Relaxed structures: bilayer Ta3IrSe8

The layers stand free in vacuum.

One layer alone (1 Ir, 8 Se and 3 Ta atoms), relaxed in r2SCAN+rVV10:
12
Lattice="6.9296 0.0029 0 -3.4669 6.0123 0 0 0 25.92" pbc="T T F"
Se 5.291 1.195 14.339
Se 1.756 1.343 14.495
Se -0.037 4.295 14.541
Se 3.636 4.165 14.765
Ta -0.013 0.386 16.135
Ta 3.629 0.45 16.107
Ir -1.516 2.992 16.134
Ta 1.572 3.266 16.163
Se -1.641 5.117 17.504
Se 3.547 2.359 17.729
Se 1.738 5.339 17.774
Se 0.099 2.196 17.932
